Relaxed structures: amorphous Mg0.6Nb0.4O1.16N0.29 on GaN

The learned potential PET-MAD made the insulator by melting and quenching. DFT then relaxed each cell, the stacks only partly.

A periodic stack with two interfaces, and hydrogen caps where the channel is cut (Ga120H18Mg30N136Nb20O65), relaxed in r2SCAN:
389
Lattice="9.5674 5.5237 0 -9.5674 5.5237 0 0 0 46.5877" pbc="T T T"
Ga 1.629 2.754 0.006
Ga -6.358 5.545 0.043
Ga -3.155 5.515 0.039
Ga 0.035 5.539 -0.003
Ga 3.262 5.54 0.03
Ga 6.429 5.494 0.02
Ga -1.539 8.248 0.012
Ga -4.747 2.781 0.118
N -3.155 1.828 0.644
N 0.041 1.828 0.64
N -7.945 4.603 0.64
N -1.552 4.598 0.617
N 1.642 4.615 0.617
N -3.16 7.368 0.633
N -1.542 10.102 0.624
N -4.759 4.619 0.689
N 4.828 4.598 0.657
N -6.337 7.383 0.652
N 0.052 7.364 0.666
N 3.223 7.374 0.661
Ga -3.179 1.837 2.594
Ga 0.004 1.837 2.579
Ga 3.194 1.847 2.595
Ga -7.975 4.604 2.586
Ga -4.783 4.61 2.62
Ga -1.587 4.599 2.58
Ga 1.599 4.604 2.579
Ga 4.79 4.601 2.598
Ga -3.187 7.369 2.587
Ga 0.007 7.366 2.599
Ga 3.187 7.366 2.607
Ga -1.583 10.124 2.579
N 0 0 3.237
N -4.784 2.762 3.237
N -1.595 2.762 3.237
N 1.595 2.762 3.237
N 4.784 2.762 3.237
N -6.378 5.524 3.237
N -3.189 5.524 3.237
N 0 5.524 3.237
N 3.189 5.524 3.237
N 6.378 5.524 3.237
N -1.595 8.286 3.237
N 1.595 8.286 3.237
Ga 0 0 5.194
Ga -4.784 2.762 5.194
Ga -1.595 2.762 5.194
Ga 1.595 2.762 5.194
Ga 4.784 2.762 5.194
Ga -6.378 5.524 5.194
Ga -3.189 5.524 5.194
Ga 0 5.524 5.194
Ga 3.189 5.524 5.194
Ga 6.378 5.524 5.194
Ga -1.595 8.286 5.194
Ga 1.595 8.286 5.194
N -3.189 1.841 5.835
N 0 1.841 5.835
N 3.189 1.841 5.835
N -7.973 4.603 5.835
N -4.784 4.603 5.835
N -1.595 4.603 5.835
N 1.595 4.603 5.835
N 4.784 4.603 5.835
N 7.973 4.603 5.835
N -3.189 7.365 5.835
N 0 7.365 5.835
N 3.189 7.365 5.835
Ga -3.189 1.841 7.792
Ga 0 1.841 7.792
Ga 3.189 1.841 7.792
Ga -7.973 4.603 7.792
Ga -4.784 4.603 7.792
Ga -1.595 4.603 7.792
Ga 1.595 4.603 7.792
Ga 4.784 4.603 7.792
Ga 7.973 4.603 7.792
Ga -3.189 7.365 7.792
Ga 0 7.365 7.792
Ga 3.189 7.365 7.792
N 0 0 8.432
N -4.784 2.762 8.432
N -1.595 2.762 8.432
N 1.595 2.762 8.432
N 4.784 2.762 8.432
N -6.378 5.524 8.432
N -3.189 5.524 8.432
N 0 5.524 8.432
N 3.189 5.524 8.432
N 6.378 5.524 8.432
N -1.595 8.286 8.432
N 1.595 8.286 8.432
Ga 0 0 10.389
Ga -4.784 2.762 10.389
Ga -1.595 2.762 10.389
Ga 1.595 2.762 10.389
Ga 4.784 2.762 10.389
Ga -6.378 5.524 10.389
Ga -3.189 5.524 10.389
Ga 0 5.524 10.389
Ga 3.189 5.524 10.389
Ga 6.378 5.524 10.389
Ga -1.595 8.286 10.389
Ga 1.595 8.286 10.389
N -3.189 1.841 11.029
N 0 1.841 11.029
N 3.189 1.841 11.029
N -7.973 4.603 11.029
N -4.784 4.603 11.029
N -1.595 4.603 11.029
N 1.595 4.603 11.029
N 4.784 4.603 11.029
N 7.973 4.603 11.029
N -3.189 7.365 11.029
N 0 7.365 11.029
N 3.189 7.365 11.029
H -3.189 1.841 12.049
H 0 1.841 12.049
H 3.189 1.841 12.049
H -7.973 4.603 12.049
H -1.595 4.603 12.049
H 4.784 4.603 12.049
H -3.189 7.365 12.049
H 0 7.365 12.049
H 3.189 7.365 12.049
H -3.189 1.841 16.009
H 0 1.841 16.009
H 3.189 1.841 16.009
H -7.973 4.603 16.009
H -1.595 4.603 16.009
H 4.784 4.603 16.009
H -3.189 7.365 16.009
H 0 7.365 16.009
H 3.189 7.365 16.009
N -3.189 1.841 17.029
N 0 1.841 17.029
N 3.189 1.841 17.029
N -7.973 4.603 17.029
N -4.784 4.603 17.029
N -1.595 4.603 17.029
N 1.595 4.603 17.029
N 4.784 4.603 17.029
N 7.973 4.603 17.029
N -3.189 7.365 17.029
N 0 7.365 17.029
N 3.189 7.365 17.029
Ga 0 0 17.669
Ga -4.784 2.762 17.669
Ga -1.595 2.762 17.669
Ga 1.595 2.762 17.669
Ga 4.784 2.762 17.669
Ga -6.378 5.524 17.669
Ga -3.189 5.524 17.669
Ga 0 5.524 17.669
Ga 3.189 5.524 17.669
Ga 6.378 5.524 17.669
Ga -1.595 8.286 17.669
Ga 1.595 8.286 17.669
N 0 0 19.626
N -4.784 2.762 19.626
N -1.595 2.762 19.626
N 1.595 2.762 19.626
N 4.784 2.762 19.626
N -6.378 5.524 19.626
N -3.189 5.524 19.626
N 0 5.524 19.626
N 3.189 5.524 19.626
N 6.378 5.524 19.626
N -1.595 8.286 19.626
N 1.595 8.286 19.626
Ga -3.189 1.841 20.266
Ga 0 1.841 20.266
Ga 3.189 1.841 20.266
Ga -7.973 4.603 20.266
Ga -4.784 4.603 20.266
Ga -1.595 4.603 20.266
Ga 1.595 4.603 20.266
Ga 4.784 4.603 20.266
Ga 7.973 4.603 20.266
Ga -3.189 7.365 20.266
Ga 0 7.365 20.266
Ga 3.189 7.365 20.266
N -3.189 1.841 22.223
N 0 1.841 22.223
N 3.189 1.841 22.223
N -7.973 4.603 22.223
N -4.784 4.603 22.223
N -1.595 4.603 22.223
N 1.595 4.603 22.223
N 4.784 4.603 22.223
N 7.973 4.603 22.223
N -3.189 7.365 22.223
N 0 7.365 22.223
N 3.189 7.365 22.223
Ga 0 0 22.863
Ga -4.784 2.762 22.863
Ga -1.595 2.762 22.863
Ga 1.595 2.762 22.863
Ga 4.784 2.762 22.863
Ga -6.378 5.524 22.863
Ga -3.189 5.524 22.863
Ga 0 5.524 22.863
Ga 3.189 5.524 22.863
Ga 6.378 5.524 22.863
Ga -1.595 8.286 22.863
Ga 1.595 8.286 22.863
N 0 0 24.82
N -4.784 2.762 24.82
N -1.595 2.762 24.82
N 1.595 2.762 24.82
N 4.784 2.762 24.82
N -6.378 5.524 24.82
N -3.189 5.524 24.82
N 0 5.524 24.82
N 3.189 5.524 24.82
N 6.378 5.524 24.82
N -1.595 8.286 24.82
N 1.595 8.286 24.82
Ga 3.19 1.842 25.447
Ga 1.593 4.608 25.45
Ga 1.588 10.128 25.441
Ga -0.012 1.84 25.45
Ga -4.781 4.599 25.493
Ga -1.614 4.6 25.478
Ga 4.786 4.606 25.455
Ga 7.958 4.601 25.472
Ga -3.187 7.362 25.48
Ga -0.006 7.372 25.469
Ga 3.19 7.369 25.468
Ga 6.374 7.362 25.466
N -0.047 1.846 27.393
N 3.163 1.842 27.404
N -1.667 4.598 27.438
N 1.557 4.612 27.407
N 4.745 4.604 27.385
N 7.906 4.606 27.407
N -3.211 7.361 27.421
N -0.028 7.372 27.439
N 3.161 7.369 27.424
N 6.338 7.364 27.4
N 1.546 10.133 27.371
N -4.824 4.591 27.473
Ga 1.564 2.75 27.977
Ga 4.772 2.774 27.999
Ga -6.439 5.52 28
Ga -0.054 5.526 27.977
Ga 3.165 5.52 28.019
Ga 9.495 5.526 28.005
Ga 1.566 8.301 28.024
Ga -1.66 2.735 28.061
Ga 6.316 5.532 28.117
Ga -1.635 8.31 28.116
Ga 4.761 8.262 28.099
Ga -3.253 5.539 28.172
O 1.336 2.863 29.822
O 4.614 2.827 29.863
O -0.296 5.354 29.867
O 3.249 5.531 29.874
O -6.608 5.603 29.877
O -1.598 8.29 29.934
O 1.796 8.51 29.876
N -0.022 10.855 29.89
N -1.7 2.678 30.032
N 6.191 5.558 29.993
O -3.39 5.776 30
O 4.85 8.03 29.953
Nb -0.113 3.622 30.64
Nb -8.148 4.721 30.723
Mg -5.066 6.502 30.722
Mg -1.742 6.559 30.717
Mg 7.703 4.45 30.883
Mg 3.097 7.274 30.869
Nb 4.48 4.434 30.97
Nb 6.355 7.312 31.001
O 3.262 3.73 32.101
O 6.053 3.85 32.158
O 4.711 6.186 32.17
O 7.527 6.046 32.331
O -8.039 6.133 32.331
N 1.301 6.608 32.289
O 0.279 9.445 32.333
O 0.056 3.792 32.447
O 3.073 8.629 32.396
O -3.566 3.019 32.478
O -5.22 5.777 32.606
O -1.69 5.885 32.589
Mg -3.416 4.925 32.932
Nb 0.118 5.684 33.317
Mg 9.225 5.718 33.252
Nb 1.488 8.342 33.354
Mg 4.524 7.645 33.554
Nb 6.195 5.053 33.69
Nb -6.781 5.88 33.688
Mg 2.853 3.765 33.954
O 0.075 7.388 34.533
O 4.649 4.361 34.598
O 1.243 4.753 34.564
O -1.905 9.881 34.605
O 2.982 1.913 34.672
N -7.604 4.402 34.671
O 5.921 6.727 34.652
O 0.131 1.156 34.84
O -3.652 5.324 34.889
O 2.907 7.512 34.985
Mg -1.24 8.352 35.689
Mg -3.164 1.912 36.351
Mg 4.438 4.966 36.425
Mg 1.263 5.152 36.395
Nb 1.874 8.413 36.363
Nb 0.046 0.526 36.546
Mg 3.006 2.129 36.604
Nb -3.543 5.653 36.645
O 0.042 9.531 36.836
O -2.287 7.095 36.911
O 2.771 4.054 37.011
O -5.173 6.324 37.237
O 0.957 6.909 37.237
O -1.451 1.627 37.309
N -3.151 3.816 37.331
N 1.52 1.039 37.404
O 4.925 6.649 37.433
O 0.001 4.252 37.623
O 5.702 4.172 37.761
N 2.726 9.088 37.808
Mg -4.888 3.056 38.399
Nb -1.462 3.431 38.368
Mg -2.655 8.346 38.572
Mg -6.611 5.523 38.698
Mg 1.922 3.972 38.854
Mg -0.26 6.334 38.852
Mg 0.631 9.26 38.862
Nb 5.267 5.514 39.088
O -0.82 8.158 39.406
O -1.86 5.08 39.471
O 3.565 5.037 39.679
N -4.972 4.739 39.843
O 5.587 7.402 39.782
O -0.986 2.466 39.935
O -8.407 5.265 39.93
O 1.839 2.455 40.065
O 6.758 5.018 40.078
O 0.694 5.109 40.136
O -3.313 7.387 40.126
Nb -3.69 5.653 40.775
Mg 7.202 6.802 40.92
Nb 0.789 1.25 40.974
Mg -4.621 2.998 41.25
Mg -1.706 8.375 41.239
Mg 2.375 5.052 41.258
Nb -0.932 4.628 41.466
N -2.769 4.011 41.722
O -0.861 0.959 42.097
O -1.238 6.391 42.132
O 0.244 3.646 42.501
O -4.507 6.245 42.519
O -7.799 6.49 42.527
N -6.005 3.602 42.624
N 3.395 3.908 42.621
N 1.813 6.539 42.588
N 5.011 6.532 42.613
O -0.147 8.945 42.574
O -3.038 9.12 42.678
Nb 4.931 4.577 43.339
Nb 3.347 7.379 43.44
Mg 3.19 2.017 43.643
Mg -7.98 4.663 43.597
Nb 0.345 7.362 43.626
Mg 0.032 1.873 43.832
Nb -4.91 4.775 43.843
Mg -3.137 7.354 43.844
Mg -1.468 9.988 43.812
Mg 1.684 4.562 43.91
Mg 6.414 7.302 44.074
O -1.552 2.542 44.748
O 4.85 2.838 44.704
N -6.303 5.555 44.722
O 0.217 5.705 44.745
O -1.448 8.092 44.739
N 1.7 8.235 44.663
O 0.065 10.999 44.678
O 1.646 2.768 44.753
O -4.677 2.904 44.816
O 6.5 5.429 44.752
O -3.327 5.552 44.785
O 3.447 5.622 44.758
Ga -1.545 2.749 46.547
Ga -9.526 5.52 46.531
Ga -4.753 8.298 46.572
Ga 1.637 8.29 46.582

A periodic stack with two interfaces, and hydrogen caps where the channel is cut (Ga120H18Mg30N136Nb20O65), relaxed in r2SCAN:
389
Lattice="9.5674 5.5237 0 -9.5674 5.5237 0 0 0 48.5687" pbc="T T T"
Ga -4.703 8.115 0.04
Ga 0.008 5.594 0.092
Ga -1.601 8.28 0.12
Ga 4.769 8.239 0.29
N 3.176 7.227 0.452
N -3.142 1.869 0.606
N 0.045 1.896 0.55
N 4.837 4.538 0.56
N -7.947 4.613 0.6
N -4.844 4.566 0.612
N 7.983 4.632 0.641
N -1.67 4.724 0.58
N 1.526 4.609 0.717
N 0.047 7.419 0.654
N -6.359 7.368 0.765
N -3.099 7.413 0.871
Ga 0.017 1.845 2.539
Ga -7.968 4.609 2.536
Ga 4.795 4.588 2.545
Ga -3.163 1.834 2.598
Ga -4.799 4.623 2.596
Ga -1.611 4.627 2.558
Ga 1.588 4.599 2.625
Ga 7.976 4.606 2.576
Ga 3.157 7.333 2.552
Ga -6.378 7.362 2.635
Ga 0.004 7.379 2.594
Ga -3.181 7.374 2.706
N 0 0 3.237
N -4.784 2.762 3.237
N -1.595 2.762 3.237
N 1.595 2.762 3.237
N 4.784 2.762 3.237
N -6.378 5.524 3.237
N -3.189 5.524 3.237
N 0 5.524 3.237
N 3.189 5.524 3.237
N 6.378 5.524 3.237
N -1.595 8.286 3.237
N 1.595 8.286 3.237
Ga 0 0 5.194
Ga -4.784 2.762 5.194
Ga -1.595 2.762 5.194
Ga 1.595 2.762 5.194
Ga 4.784 2.762 5.194
Ga -6.378 5.524 5.194
Ga -3.189 5.524 5.194
Ga 0 5.524 5.194
Ga 3.189 5.524 5.194
Ga 6.378 5.524 5.194
Ga -1.595 8.286 5.194
Ga 1.595 8.286 5.194
N -3.189 1.841 5.835
N 0 1.841 5.835
N 3.189 1.841 5.835
N -7.973 4.603 5.835
N -4.784 4.603 5.835
N -1.595 4.603 5.835
N 1.595 4.603 5.835
N 4.784 4.603 5.835
N 7.973 4.603 5.835
N -3.189 7.365 5.835
N 0 7.365 5.835
N 3.189 7.365 5.835
Ga -3.189 1.841 7.791
Ga 0 1.841 7.791
Ga 3.189 1.841 7.791
Ga -7.973 4.603 7.791
Ga -4.784 4.603 7.791
Ga -1.595 4.603 7.791
Ga 1.595 4.603 7.791
Ga 4.784 4.603 7.791
Ga 7.973 4.603 7.791
Ga -3.189 7.365 7.791
Ga 0 7.365 7.791
Ga 3.189 7.365 7.791
N 0 0 8.432
N -4.784 2.762 8.432
N -1.595 2.762 8.432
N 1.595 2.762 8.432
N 4.784 2.762 8.432
N -6.378 5.524 8.432
N -3.189 5.524 8.432
N 0 5.524 8.432
N 3.189 5.524 8.432
N 6.378 5.524 8.432
N -1.595 8.286 8.432
N 1.595 8.286 8.432
Ga 0 0 10.389
Ga -4.784 2.762 10.389
Ga -1.595 2.762 10.389
Ga 1.595 2.762 10.389
Ga 4.784 2.762 10.389
Ga -6.378 5.524 10.389
Ga -3.189 5.524 10.389
Ga 0 5.524 10.389
Ga 3.189 5.524 10.389
Ga 6.378 5.524 10.389
Ga -1.595 8.286 10.389
Ga 1.595 8.286 10.389
N -3.189 1.841 11.029
N 0 1.841 11.029
N 3.189 1.841 11.029
N -7.973 4.603 11.029
N -4.784 4.603 11.029
N -1.595 4.603 11.029
N 1.595 4.603 11.029
N 4.784 4.603 11.029
N 7.973 4.603 11.029
N -3.189 7.365 11.029
N 0 7.365 11.029
N 3.189 7.365 11.029
H -3.189 1.841 12.049
H 0 1.841 12.049
H 3.189 1.841 12.049
H -7.973 4.603 12.049
H -1.595 4.603 12.049
H 4.784 4.603 12.049
H -3.189 7.365 12.049
H 0 7.365 12.049
H 3.189 7.365 12.049
H -3.189 1.841 16.009
H 0 1.841 16.009
H 3.189 1.841 16.009
H -7.973 4.603 16.009
H -1.595 4.603 16.009
H 4.784 4.603 16.009
H -3.189 7.365 16.009
H 0 7.365 16.009
H 3.189 7.365 16.009
N -3.189 1.841 17.029
N 0 1.841 17.029
N 3.189 1.841 17.029
N -7.973 4.603 17.029
N -4.784 4.603 17.029
N -1.595 4.603 17.029
N 1.595 4.603 17.029
N 4.784 4.603 17.029
N 7.973 4.603 17.029
N -3.189 7.365 17.029
N 0 7.365 17.029
N 3.189 7.365 17.029
Ga 0 0 17.669
Ga -4.784 2.762 17.669
Ga -1.595 2.762 17.669
Ga 1.595 2.762 17.669
Ga 4.784 2.762 17.669
Ga -6.378 5.524 17.669
Ga -3.189 5.524 17.669
Ga 0 5.524 17.669
Ga 3.189 5.524 17.669
Ga 6.378 5.524 17.669
Ga -1.595 8.286 17.669
Ga 1.595 8.286 17.669
N 0 0 19.626
N -4.784 2.762 19.626
N -1.595 2.762 19.626
N 1.595 2.762 19.626
N 4.784 2.762 19.626
N -6.378 5.524 19.626
N -3.189 5.524 19.626
N 0 5.524 19.626
N 3.189 5.524 19.626
N 6.378 5.524 19.626
N -1.595 8.286 19.626
N 1.595 8.286 19.626
Ga -3.189 1.841 20.266
Ga 0 1.841 20.266
Ga 3.189 1.841 20.266
Ga -7.973 4.603 20.266
Ga -4.784 4.603 20.266
Ga -1.595 4.603 20.266
Ga 1.595 4.603 20.266
Ga 4.784 4.603 20.266
Ga 7.973 4.603 20.266
Ga -3.189 7.365 20.266
Ga 0 7.365 20.266
Ga 3.189 7.365 20.266
N -3.189 1.841 22.223
N 0 1.841 22.223
N 3.189 1.841 22.223
N -7.973 4.603 22.223
N -4.784 4.603 22.223
N -1.595 4.603 22.223
N 1.595 4.603 22.223
N 4.784 4.603 22.223
N 7.973 4.603 22.223
N -3.189 7.365 22.223
N 0 7.365 22.223
N 3.189 7.365 22.223
Ga 0 0 22.863
Ga -4.784 2.762 22.863
Ga -1.595 2.762 22.863
Ga 1.595 2.762 22.863
Ga 4.784 2.762 22.863
Ga -6.378 5.524 22.863
Ga -3.189 5.524 22.863
Ga 0 5.524 22.863
Ga 3.189 5.524 22.863
Ga 6.378 5.524 22.863
Ga -1.595 8.286 22.863
Ga 1.595 8.286 22.863
N 0 0 24.82
N -4.784 2.762 24.82
N -1.595 2.762 24.82
N 1.595 2.762 24.82
N 4.784 2.762 24.82
N -6.378 5.524 24.82
N -3.189 5.524 24.82
N 0 5.524 24.82
N 3.189 5.524 24.82
N 6.378 5.524 24.82
N -1.595 8.286 24.82
N 1.595 8.286 24.82
Ga -0.008 1.841 25.443
Ga 4.78 4.6 25.422
Ga -1.595 10.125 25.449
Ga -3.194 1.844 25.455
Ga -4.782 4.611 25.454
Ga -1.598 4.609 25.474
Ga 1.587 4.615 25.458
Ga -6.372 7.361 25.451
Ga -3.181 7.358 25.479
Ga 0.001 7.359 25.502
Ga 3.184 7.366 25.473
Ga 1.6 10.115 25.473
N 4.767 4.578 27.332
N -0.002 1.834 27.399
N -4.802 4.625 27.388
N -1.615 4.598 27.415
N 1.571 4.623 27.419
N 7.979 4.617 27.396
N -3.169 7.345 27.429
N -6.38 7.358 27.407
N 3.171 7.35 27.433
N 6.35 7.362 27.392
N 1.597 10.086 27.44
N -0.002 7.333 27.473
Ga 1.594 2.784 27.932
Ga -1.614 2.744 28.04
Ga -4.815 2.785 28.015
Ga 3.211 5.504 28.014
Ga 6.348 5.496 27.967
Ga -4.768 8.282 27.998
Ga 0.001 11.034 27.978
Ga -6.379 5.511 28.067
Ga -3.212 5.501 28.103
Ga -0.041 5.491 28.128
Ga 1.587 8.244 28.14
Ga -1.583 8.305 28.1
O 1.577 2.726 29.84
O 4.991 2.889 29.828
O -4.858 2.982 29.838
O 3.248 5.209 29.839
O 6.088 5.514 29.774
N -1.762 2.839 29.909
O -9.349 5.592 29.897
O -1.587 8.501 29.888
O -0.115 5.139 29.998
N -3.314 5.458 30.048
N -6.416 5.601 30.013
O 1.549 8.108 29.994
Mg 6.132 7.296 30.617
Nb 1.638 1.053 30.662
Mg -2.965 7.469 30.761
Mg 1.655 4.633 30.873
Nb -1.715 4.333 30.953
Nb 4.755 4.479 30.953
Nb -4.869 4.662 31.024
Mg -0.829 9.78 31.099
Nb 1.79 7.915 31.84
O -3.437 3.528 31.953
O 5.177 6.117 32.037
O -1.681 6.47 32.036
N 3.234 3.817 32.132
O -3.558 8.935 32.157
O 8.093 5.757 32.251
N 3.323 8.883 32.345
O 1.127 1.316 32.435
O 1.905 6.061 32.44
O -0.746 3.58 32.536
O -5.018 5.884 32.523
N 0.236 8.72 32.695
Nb -0.813 1.759 33.137
Mg 4.944 7.786 33.062
Mg 6.441 5.057 33.393
Mg -4.565 7.665 33.4
Nb -1.238 7.408 33.569
Nb 2.837 4.682 33.745
Mg -5.868 4.689 33.902
O -2.755 1.709 33.977
O 4.601 4.876 34.407
O -2.958 7.023 34.377
Mg 0.252 10.095 34.427
N -1.766 9.365 34.511
O 3.505 2.452 34.639
O 1.37 3.77 34.669
O -7.456 5.411 34.687
O -0.177 6.404 34.685
N -0.147 1.373 34.821
O -4.758 3.327 34.847
Nb 1.819 1.702 35.112
O 2.724 6.416 35.128
Nb -3.21 2.639 35.592
Mg -0.118 4.494 35.851
O -2.12 4.158 35.96
Mg -2.879 5.991 36.024
O 0.404 8.953 36.116
Nb 1.437 7.277 36.2
Mg 4.328 5.467 36.316
Nb -2.011 9.049 36.325
O -4.694 6.377 36.506
O 5.619 3.674 36.784
N 5.937 6.771 36.769
O 2.225 1.703 36.935
O -1.776 7.317 36.984
O 0.589 5.922 37.149
Nb -5.433 7.878 37.194
O 8.127 5.015 37.351
O 3.147 4.271 37.451
O 2.453 8.055 37.469
O 0.172 3.43 37.555
Mg 1.17 9.514 38.032
Nb 6.686 5.889 38.464
Nb 1.523 4.297 38.601
Mg -0.749 6.662 38.611
Mg 0.168 1.777 38.681
O -5.294 7.492 38.973
O -1.73 1.503 39.227
O -8.507 5.586 39.208
O 4.904 6.254 39.277
O 0.131 8.329 39.313
O 6.804 4.273 39.546
O -2.335 6.312 39.617
N 0.986 5.752 39.783
N 1.468 2.978 39.931
Mg -3.454 7.86 39.859
Mg -6.966 6.779 40.06
O -4.277 3.6 40.232
Mg -0.453 10.048 40.19
Mg -2.787 4.774 40.662
Nb 4.61 7.524 40.673
Nb 0.982 7.359 40.952
Mg 0.443 4.286 41.332
N 2.832 7.833 41.356
Mg 6.238 4.773 41.487
O -1.417 3.72 41.678
O 8.138 5.356 41.655
O -6.222 6.035 41.739
N -4.179 8.438 41.717
O 0.543 9.219 41.717
O 5.762 6.737 41.922
Mg -7.187 4.319 42.249
O 0.118 6.3 42.241
Mg -1.846 1.804 42.28
O -3.285 5.718 42.401
Nb -4.689 6.939 42.628
Mg -1.44 5.3 43.036
Nb -0.428 10.346 43.355
O -8.128 4.909 43.897
N -1.216 0.814 44.013
O 0.082 4.035 44.013
O -4.771 7.373 44.481
O -1.016 8.926 44.471
O -1.795 5.801 44.961
Nb -0.569 4.488 45.645
Mg -3.168 6.979 45.739
Mg -1.572 1.297 45.907
Mg -8.166 4.822 45.887
Mg -0.125 7.566 45.86
Mg -5.968 7.486 46.12
Mg -1.823 9.813 46.063
N -1.378 3.128 46.634
O 1.391 8.513 46.611
O 9.254 5.427 46.688
O 6.522 5.657 46.662
O 0.333 5.747 46.773
O -7.115 6.099 46.801
O -1.786 8.049 46.836
O 2.834 3.61 47.16
N -4.424 6.699 47.255
Ga -6.369 5.642 48.437
Ga 1.601 8.322 48.432
Ga 0.019 0.016 48.513
Ga -1.556 2.885 48.513
Ga 3.158 5.181 48.453
Ga 6.395 5.535 48.483
Ga 1.732 2.795 48.559
Ga -3.355 5.713 48.561
